Relaxed structures from a DFT study of these cases:
- the Mg-O pair (Mg on Cu's site and interstitial O) in Cu (Fm-3m); 108-site supercell
- Mg on Cu's site in Cu (Fm-3m); 108-site supercell
- interstitial O in Cu (Fm-3m); 108-site supercell

They can include metastable forms, forms that only their symmetry keeps from distorting, and reference structures, such as a clean host or a free molecule. Many lattices were held, and may come from another functional. Learned potentials proposed many of the starting structures, and made any amorphous part.

A supercell with Mg in place of Cu and interstitial O (107 Cu, 1 Mg and 1 O atoms), relaxed in r2SCAN:
109
Lattice="0 0 10.7158 10.7158 0 0 0 10.7158 0" pbc="T T T"
Cu 1.786 0 1.783
Cu 5.159 0 1.81
O 7.144 0 1.753
Cu 9.129 0 1.81
Cu 0.036 1.821 1.791
Cu 3.536 1.821 1.791
Cu 7.144 1.985 1.81
Cu 1.786 3.588 1.793
Cu 5.323 3.608 1.791
Cu 8.965 3.608 1.791
Cu 0.016 5.358 1.793
Cu 3.556 5.358 1.793
Cu 7.144 5.358 1.783
Cu 1.786 7.128 1.793
Cu 5.323 7.108 1.791
Cu 8.965 7.108 1.791
Cu 7.144 8.731 1.81
Cu 0.036 8.895 1.791
Cu 3.536 8.895 1.791
Cu 0.036 0 3.608
Cu 3.536 0 3.608
Cu 1.786 1.8 3.589
Cu 5.332 1.812 3.598
Cu 8.956 1.812 3.598
Cu 0.012 3.584 3.586
Cu 3.56 3.584 3.586
Cu 7.144 3.608 3.608
Cu 1.786 5.358 3.585
Cu 5.344 5.358 3.589
Cu 8.943 5.358 3.589
Cu 0.012 7.132 3.586
Cu 3.56 7.132 3.586
Cu 7.144 7.107 3.608
Cu 1.786 8.916 3.589
Cu 5.332 8.903 3.598
Cu 8.956 8.903 3.598
Cu 7.144 0 3.731
Cu 1.786 0 5.367
Cu 5.335 0 5.382
Cu 8.952 0 5.382
Cu 0.01 1.797 5.369
Cu 3.562 1.797 5.369
Cu 7.144 1.808 5.382
Cu 1.786 3.58 5.365
Cu 5.347 3.582 5.369
Cu 8.941 3.582 5.369
Cu 0.008 5.358 5.365
Cu 3.564 5.358 5.365
Cu 7.144 5.358 5.367
Cu 1.786 7.136 5.365
Cu 5.347 7.133 5.369
Cu 8.941 7.133 5.369
Cu 0.01 8.919 5.369
Cu 3.562 8.919 5.369
Cu 7.144 8.907 5.382
Cu 0.025 0 7.126
Cu 3.547 0 7.126
Cu 1.786 1.796 7.136
Cu 5.344 1.8 7.14
Cu 8.944 1.8 7.14
Cu 0.009 3.581 7.138
Cu 3.563 3.581 7.138
Cu 7.144 3.597 7.126
Cu 1.786 5.358 7.137
Cu 5.348 5.358 7.136
Cu 8.94 5.358 7.136
Cu 0.009 7.135 7.138
Cu 3.563 7.135 7.138
Cu 7.144 7.119 7.126
Cu 1.786 8.92 7.136
Cu 5.344 8.916 7.14
Cu 8.944 8.916 7.14
Cu 7.144 0 7.166
Cu 1.786 0 8.913
Cu 5.29 0 8.879
Cu 8.998 0 8.879
Cu 0.024 1.803 8.909
Cu 3.548 1.803 8.909
Cu 7.144 1.854 8.879
Cu 1.786 3.584 8.915
Cu 5.34 3.595 8.909
Cu 8.947 3.595 8.909
Cu 0.012 5.358 8.915
Cu 3.56 5.358 8.915
Cu 7.144 5.358 8.913
Cu 1.786 7.132 8.915
Cu 5.34 7.12 8.909
Cu 8.947 7.12 8.909
Cu 0.024 8.912 8.909
Cu 3.548 8.912 8.909
Cu 7.144 8.862 8.879
Mg 7.144 0 10.571
Cu 0.021 0 10.685
Cu 3.551 0 10.685
Cu 1.786 1.798 10.703
Cu 5.29 1.854 10.685
Cu 8.997 1.854 10.685
Cu 0.029 3.601 10.707
Cu 3.543 3.601 10.707
Cu 7.144 3.592 10.685
Cu 1.786 5.358 10.709
Cu 5.346 5.358 10.703
Cu 8.942 5.358 10.703
Cu 0.029 7.115 10.707
Cu 3.543 7.115 10.707
Cu 7.144 7.123 10.685
Cu 1.786 8.918 10.703
Cu 5.29 8.862 10.685
Cu 8.997 8.862 10.685

A supercell with Mg in place of Cu and interstitial O (107 Cu, 1 Mg and 1 O atoms), relaxed in r2SCAN:
109
Lattice="0 0 10.7158 10.7158 0 0 0 10.7158 0" pbc="T T T"
Mg 7.165 0 0.028
Cu 10.667 0 0.037
Cu 1.759 1.808 0.028
Cu 5.344 1.849 0.027
Cu 8.961 1.837 0.012
Cu -0.001 3.6 0.013
Cu 3.555 3.612 0.032
Cu 7.152 3.574 0.006
Cu 1.77 5.358 0.018
Cu 5.367 5.358 0.012
Cu 8.923 5.358 0.005
Cu -0.001 7.116 0.013
Cu 3.555 7.104 0.032
Cu 7.152 7.141 0.006
Cu 1.759 8.908 0.028
Cu 5.344 8.867 0.027
Cu 8.961 8.879 0.012
Cu 3.594 0 0.176
Cu 1.759 0 1.815
Cu 8.964 0 1.838
Cu 3.562 1.817 1.823
Cu 7.151 1.834 1.83
Cu 10.712 1.804 1.807
Cu 1.774 3.586 1.806
Cu 5.357 3.595 1.804
Cu 8.933 3.59 1.798
Cu 3.563 5.358 1.806
Cu 7.148 5.358 1.789
Cu 10.708 5.358 1.8
Cu 1.774 7.129 1.806
Cu 5.357 7.121 1.804
Cu 8.933 7.126 1.798
Cu 3.562 8.899 1.823
Cu 7.151 8.882 1.83
Cu 10.712 8.912 1.807
Cu 5.347 0 1.86
Cu 0.007 0 3.588
Cu 3.557 0 3.595
Cu 7.16 0 3.557
Cu 1.776 1.802 3.581
Cu 5.364 1.809 3.581
Cu 8.939 1.803 3.576
Cu 3.567 3.588 3.579
Cu 7.152 3.597 3.581
Cu 10.712 3.584 3.578
Cu 1.777 5.358 3.58
Cu 5.36 5.358 3.576
Cu 8.934 5.358 3.573
Cu 3.567 7.128 3.579
Cu 7.152 7.119 3.581
Cu 10.712 7.132 3.578
Cu 1.776 8.914 3.581
Cu 5.364 8.907 3.581
Cu 8.939 8.913 3.576
Cu 1.764 0 5.34
Cu 5.395 0 5.322
Cu 8.933 0 5.335
Cu 3.572 1.819 5.334
Cu 7.161 1.799 5.338
Cu 10.713 1.801 5.347
Cu 5.366 3.589 5.345
Cu 8.937 3.585 5.347
Cu 3.57 5.358 5.35
Cu 7.154 5.358 5.346
Cu 5.366 7.127 5.345
Cu 8.937 7.13 5.347
Cu 3.572 8.897 5.334
Cu 7.161 8.917 5.338
Cu 10.713 8.914 5.347
Cu 1.779 3.586 5.354
Cu 10.714 5.358 5.353
Cu 1.779 7.13 5.354
Cu 3.584 0 6.959
Cu 7.184 0 7.11
Cu 10.697 0 7.094
Cu 1.766 1.811 7.124
Cu 5.383 1.818 7.105
Cu 8.939 1.806 7.117
Cu 3.572 3.602 7.118
Cu 7.158 3.596 7.116
Cu 10.71 3.588 7.133
Cu 1.776 5.358 7.135
Cu 5.37 5.358 7.127
Cu 8.934 5.358 7.13
Cu 3.572 7.114 7.118
Cu 7.158 7.12 7.116
Cu 10.71 7.127 7.133
Cu 1.766 8.905 7.124
Cu 5.383 8.898 7.105
Cu 8.939 8.909 7.117
Cu 1.576 0 8.935
O 3.527 0 8.92
Cu 5.5 0 8.866
Cu 8.977 0 8.889
Cu 7.169 1.838 8.89
Cu 10.689 1.83 8.925
Cu 3.575 1.967 8.931
Cu 1.758 3.602 8.932
Cu 5.382 3.608 8.922
Cu 8.93 3.594 8.921
Cu 3.568 5.358 8.93
Cu 7.154 5.358 8.926
Cu 10.704 5.358 8.929
Cu 1.758 7.114 8.932
Cu 5.382 7.108 8.922
Cu 8.93 7.122 8.921
Cu 3.575 8.749 8.931
Cu 7.169 8.878 8.89
Cu 10.689 8.886 8.925
